Relaxed structures: P63/mmc V2AlC(0001) on Pa-3 PdAs2(100)

15 cells of V2AlC(0001) on 3 of PdAs2(100), with [11-20] along [011]; the film is strained by +2.2% and −1.6% in the plane and −0.2% along its normal. The learned potential PET-MAD placed the film on the substrate, for up to three pairs of terminations. DFT then relaxed up to 6 Å on each side of the interface, with the rest of the substrate held and the rest of the film rigid, and the same atoms of each slab alone.

The interface (30 Al, 48 As, 30 C, 24 Pd and 60 V atoms), relaxed in r2SCAN+rVV10:
192
Lattice="6.01 6.01 0 -12.0201 6.01 0 0 0 38.4" pbc="T T F"
As -0.776 0.868 7.559
As -2.233 3.872 7.557
As 3.777 3.872 7.557
As -6.786 6.878 7.559
As -0.776 6.878 7.559
As -2.233 9.882 7.557
Pd -6.056 3.07 8.31
Pd -0.046 3.07 8.31
Pd -8.971 6.071 8.312
Pd -2.961 6.071 8.312
Pd 3.049 6.071 8.312
Pd -6.056 9.08 8.31
As -3.692 2.389 8.785
As 2.318 2.389 8.785
As -5.325 5.396 8.785
As 0.685 5.396 8.785
As -3.692 8.399 8.785
As -5.325 11.406 8.785
As -0.708 2.295 10.541
As -8.307 5.301 10.544
As -2.297 5.301 10.544
As 3.713 5.301 10.544
As -6.718 8.305 10.541
As -0.708 8.305 10.541
Pd -3.015 2.997 11.213
Pd 2.995 2.997 11.213
Pd -6 6.003 11.215
Pd 0.011 6.003 11.215
Pd -3.015 9.007 11.213
Pd -5.999 12.013 11.215
As -5.3 3.709 11.895
As 0.71 3.709 11.895
As -9.723 6.715 11.897
As -3.713 6.715 11.897
As 2.297 6.715 11.897
As -5.3 9.719 11.895
As -0.706 0.644 13.495
As -2.335 3.651 13.523
As -6.695 6.704 13.531
As -2.315 9.659 13.524
As 3.677 3.68 13.589
As -0.648 6.667 13.62
Pd -0.003 8.991 14.148
Pd -0.021 2.951 14.168
Pd -9.018 5.971 14.162
Pd -2.976 5.951 14.207
Pd 2.981 5.976 14.151
Pd -6.012 8.989 14.226
As -3.774 2.216 14.869
As -5.311 5.256 14.867
As -9.718 8.251 14.934
As -3.682 8.255 14.924
As -5.335 11.296 14.919
As 0.735 5.217 14.993
As -0.879 2.024 16.331
As -8.141 5.049 16.3
As -2.231 5.139 16.498
As -6.719 8.287 16.579
Pd -2.997 2.916 17.208
Pd -5.993 6.017 17.232
Pd -11.978 5.991 17.265
Pd -9.041 8.729 17.342
Pd -3.029 8.94 17.282
Pd -0.027 5.62 17.433
As 0.557 3.11 17.864
As 3.857 5.007 17.948
As -3.638 6.589 17.881
As -0.884 7.987 17.905
As -5.241 9.787 17.888
As -5.131 3.885 17.984
As -9.19 6.321 17.985
As 2.037 6.827 18.04
V -1.096 2.056 19.817
V -1.875 4.849 19.796
V -3.866 2.81 19.915
V -6.707 3.635 19.922
V 0.914 4.141 19.936
V -4.736 5.663 19.892
V -7.511 6.421 19.898
V 0.155 6.837 19.931
V -10.336 7.293 19.856
V -2.663 7.685 19.897
V -5.51 8.45 19.938
V -8.285 9.336 19.918
V -3.488 10.447 19.89
V -6.349 11.206 19.888
V 2.947 6.027 20.093
C 0.093 0.854 20.934
C -0.704 3.664 20.944
C -3.493 4.471 20.941
C -2.667 1.661 21.048
C 2.107 2.882 20.97
C -6.326 5.247 21.015
C -9.125 6.067 21.001
C -1.506 6.452 20.959
C -4.295 7.263 21.004
C -7.129 8.057 20.968
C 0.514 8.465 21.013
C -2.308 9.278 21.018
C -5.099 10.056 21.02
C 4.151 4.829 21.133
C 1.323 5.68 21.118
V 0.487 2.469 22.087
V -2.294 3.289 22.092
V -5.094 4.072 22.116
V -7.924 4.867 22.125
V -0.333 5.268 22.114
V -10.731 5.68 22.096
V -3.105 6.058 22.088
V 4.557 6.486 22.144
V -5.917 6.857 22.119
V -8.725 7.676 22.101
V -1.106 8.064 22.121
V -3.91 8.856 22.123
V 2.503 4.438 22.181
V 1.711 7.296 22.167
V -6.694 9.641 22.162
Al -1.122 2.084 24.279
Al -3.926 2.885 24.279
Al -6.731 3.687 24.279
Al 0.882 4.087 24.279
Al -1.923 4.889 24.279
Al -4.728 5.69 24.279
Al 2.885 6.091 24.279
Al -7.532 6.491 24.279
Al 0.08 6.892 24.279
Al -10.337 7.293 24.279
Al -2.724 7.693 24.279
Al -5.529 8.495 24.279
Al -8.334 9.296 24.279
Al -3.526 10.498 24.279
Al -6.33 11.299 24.279
V 0.492 2.474 26.424
V -2.312 3.275 26.424
V -5.117 4.077 26.424
V 2.496 4.477 26.424
V -7.922 4.878 26.424
V -0.309 5.279 26.424
V -10.726 5.679 26.424
V -3.114 6.08 26.424
V 4.499 6.481 26.424
V -5.918 6.881 26.424
V 1.694 7.282 26.424
V -8.723 7.683 26.424
V -1.11 8.083 26.424
V -3.915 8.885 26.424
V -6.72 9.686 26.424
C 0.094 0.869 27.553
C -2.71 1.67 27.553
C 2.098 2.872 27.553
C -0.707 3.674 27.553
C -3.512 4.475 27.553
C 4.101 4.875 27.553
C -6.316 5.276 27.553
C 1.296 5.677 27.553
C -9.121 6.077 27.553
C -1.508 6.478 27.553
C -4.313 7.279 27.553
C -7.118 8.081 27.553
C 0.495 8.482 27.553
C -2.31 9.283 27.553
C -5.114 10.084 27.553
V -1.106 2.07 28.672
V -3.91 2.871 28.672
V -6.715 3.672 28.672
V 0.898 4.073 28.672
V -1.907 4.874 28.672
V -4.712 5.676 28.672
V 2.901 6.076 28.672
V -7.516 6.477 28.672
V 0.096 6.878 28.672
V -10.321 7.278 28.672
V -2.708 7.679 28.672
V -5.513 8.48 28.672
V -8.318 9.281 28.672
V -3.51 10.483 28.672
V -6.314 11.285 28.672
Al 0.511 2.467 30.874
Al -2.294 3.268 30.874
Al -5.099 4.069 30.874
Al 2.514 4.47 30.874
Al -7.903 4.871 30.874
Al -0.291 5.271 30.874
Al -10.708 5.672 30.874
Al -3.095 6.073 30.874
Al 4.518 6.473 30.874
Al -5.9 6.874 30.874
Al 1.713 7.275 30.874
Al -8.705 7.675 30.874
Al -1.092 8.076 30.874
Al -3.897 8.877 30.874
Al -6.701 9.679 30.874

The strained slab of P63/mmc V2AlC(0001) alone (30 Al, 30 C and 60 V atoms), relaxed in r2SCAN+rVV10:
120
Lattice="6.01 6.01 0 -12.0201 6.01 0 0 0 24" pbc="T T F"
V -1.117 2.067 6.519
V -3.922 2.868 6.519
V -6.726 3.67 6.519
V 0.887 4.07 6.519
V -1.918 4.872 6.519
V -4.723 5.673 6.519
V 2.89 6.074 6.519
V -7.527 6.474 6.519
V 0.085 6.875 6.519
V -10.332 7.276 6.519
V -2.72 7.676 6.519
V -5.524 8.478 6.519
V -8.329 9.279 6.519
V -3.521 10.481 6.519
V -6.325 11.282 6.519
C 0.081 0.871 7.558
C -2.723 1.673 7.558
C 2.085 2.874 7.558
C -0.72 3.676 7.558
C -3.525 4.477 7.558
C 4.088 4.878 7.558
C -6.329 5.279 7.558
C 1.283 5.679 7.558
C -9.134 6.08 7.558
C -1.521 6.481 7.558
C -4.326 7.282 7.558
C -7.131 8.083 7.558
C 0.482 8.484 7.558
C -2.323 9.285 7.558
C -5.127 10.086 7.558
V 0.479 2.478 8.709
V -2.326 3.279 8.709
V -5.13 4.08 8.709
V 2.482 4.481 8.709
V -7.935 4.882 8.709
V -0.322 5.282 8.709
V -10.74 5.683 8.709
V -3.127 6.084 8.709
V 4.486 6.484 8.709
V -5.932 6.885 8.709
V 1.681 7.286 8.709
V -8.736 7.686 8.709
V -1.124 8.087 8.709
V -3.928 8.888 8.709
V -6.733 9.69 8.709
Al -1.142 2.095 10.874
Al -3.947 2.896 10.874
Al -6.752 3.698 10.874
Al 0.861 4.098 10.874
Al -1.944 4.9 10.874
Al -4.748 5.701 10.874
Al 2.864 6.102 10.874
Al -7.553 6.502 10.874
Al 0.06 6.903 10.874
Al -10.358 7.304 10.874
Al -2.745 7.704 10.874
Al -5.55 8.506 10.874
Al -8.354 9.307 10.874
Al -3.546 10.509 10.874
Al -6.351 11.31 10.874
V 0.472 2.485 13.019
V -2.333 3.286 13.019
V -5.138 4.088 13.019
V 2.475 4.488 13.019
V -7.942 4.889 13.019
V -0.33 5.29 13.019
V -10.747 5.69 13.019
V -3.134 6.091 13.019
V 4.478 6.492 13.019
V -5.939 6.892 13.019
V 1.674 7.293 13.019
V -8.744 7.694 13.019
V -1.131 8.094 13.019
V -3.936 8.896 13.019
V -6.74 9.697 13.019
C 0.074 0.88 14.148
C -2.731 1.681 14.148
C 2.077 2.883 14.148
C -0.728 3.684 14.148
C -3.532 4.486 14.148
C 4.08 4.886 14.148
C -6.337 5.287 14.148
C 1.276 5.688 14.148
C -9.142 6.088 14.148
C -1.529 6.489 14.148
C -4.334 7.29 14.148
C -7.138 8.092 14.148
C 0.474 8.492 14.148
C -2.33 9.294 14.148
C -5.135 10.095 14.148
V -1.126 2.08 15.267
V -3.931 2.882 15.267
V -6.736 3.683 15.267
V 0.877 4.084 15.267
V -1.928 4.885 15.267
V -4.732 5.686 15.267
V 2.88 6.087 15.267
V -7.537 6.488 15.267
V 0.076 6.888 15.267
V -10.342 7.289 15.267
V -2.729 7.69 15.267
V -5.534 8.491 15.267
V -8.338 9.293 15.267
V -3.53 10.495 15.267
V -6.335 11.296 15.267
Al 0.49 2.478 17.469
Al -2.314 3.279 17.469
Al -5.119 4.08 17.469
Al 2.494 4.481 17.469
Al -7.924 4.882 17.469
Al -0.311 5.282 17.469
Al -10.729 5.683 17.469
Al -3.116 6.084 17.469
Al 4.497 6.484 17.469
Al -5.92 6.885 17.469
Al 1.692 7.286 17.469
Al -8.725 7.686 17.469
Al -1.112 8.087 17.469
Al -3.917 8.888 17.469
Al -6.722 9.69 17.469
